Relaxed point defects in Sc3Ge2 (P4/mbm)

Each is one defect in a periodic cell, named by the atoms that it adds and removes. Nearby atoms may have rearranged, and its site needn't be the most stable one. Unless it was free, the lattice is the bulk crystal's, which may come from another functional.

One interstitial Se atom (Ge32Sc48Se, net moment 8.9 μB), relaxed in r2SCAN with the lattice free:
81
Lattice="7.1047 7.1046 8.0133 7.1047 -7.1047 8.0132 28.4186 0 16.0265" pbc="T T T"
Sc 2.297 1.195 1.998
Sc 7.1 -0.008 4.009
Ge 4.477 0.873 4.069
Sc 5.847 -4.774 5.992
Sc 8.276 -2.31 5.97
Sc 5.915 2.302 6.039
Ge 7.973 -4.49 7.94
Ge 9.714 -0.881 7.94
Ge 11.567 0.91 8.002
Ge 8.02 2.632 8.021
Sc 10.648 3.548 8.031
Se 10.648 -3.556 10.011
Sc 15.383 -2.335 10.011
Sc 11.894 -1.203 10.011
Sc 9.426 1.178 10.011
Sc 16.533 1.219 10.011
Sc 12.968 2.319 10.011
Ge 15.115 -4.475 12.02
Ge 16.836 -0.928 12.002
Sc 14.205 0 12.022
Sc 21.301 0 12.022
Ge 11.567 0.91 12.02
Ge 18.663 0.903 12
Ge 15.108 2.638 12
Sc 10.648 3.548 11.991
Sc 17.753 3.548 12.017
Ge 13.276 4.465 12.002
Ge 13.323 -2.623 12.082
Sc 16.535 -5.86 14.005
Sc 20.057 -4.774 14.03
Sc 15.449 -2.339 14.03
Sc 18.97 -1.252 14.005
Sc 16.506 1.176 13.983
Sc 20.125 2.302 13.983
Sc 22.485 -2.31 14.052
Sc 17.753 3.548 15.581
Ge 22.212 -4.467 16.035
Ge 20.381 -2.64 16.034
Ge 16.834 -0.918 16.015
Ge 23.947 -0.911 16.036
Sc 21.309 -0.008 16.013
Ge 18.686 0.873 15.953
Ge 25.774 0.92 16.034
Ge 22.219 2.629 16.015
Sc 24.857 3.548 16.044
Ge 20.428 4.482 15.953
Sc 27.186 -4.776 18.024
Sc 22.528 -2.337 18.024
Sc 18.974 -1.186 18.024
Sc 26.077 -1.227 18.024
Sc 23.628 1.228 18.024
Sc 20.106 2.302 18.024
Sc 27.227 2.327 18.024
Sc 26.086 5.868 18.024
Ge 29.334 -4.473 20.015
Ge 27.502 -2.646 20.013
Ge 23.947 -0.911 20.013
Ge 31.043 -0.918 20.034
Sc 28.405 -0.008 20.035
Ge 25.774 0.92 20.015
Sc 24.857 3.548 20.005
Ge 27.495 4.467 20.034
Ge 29.287 2.615 20.096
Sc 31.962 3.548 20.468
Sc 30.744 -5.86 22.044
Sc 29.658 -2.339 22.019
Sc 33.18 -1.252 22.044
Sc 26.104 -1.184 21.997
Sc 30.716 1.176 22.066
Sc 33.208 5.92 22.066
Ge 34.6 -2.637 24.029
Ge 31.045 -0.928 24.047
Sc 28.414 0 24.027
Sc 35.51 0 24.027
Ge 32.872 0.903 24.049
Sc 31.962 3.548 24.032
Ge 34.607 4.459 24.049
Sc 36.713 -2.31 26.038
Sc 36.747 4.777 26.038
Ge 38.133 -0.881 28.109
Sc 42.614 -0.008 32.04
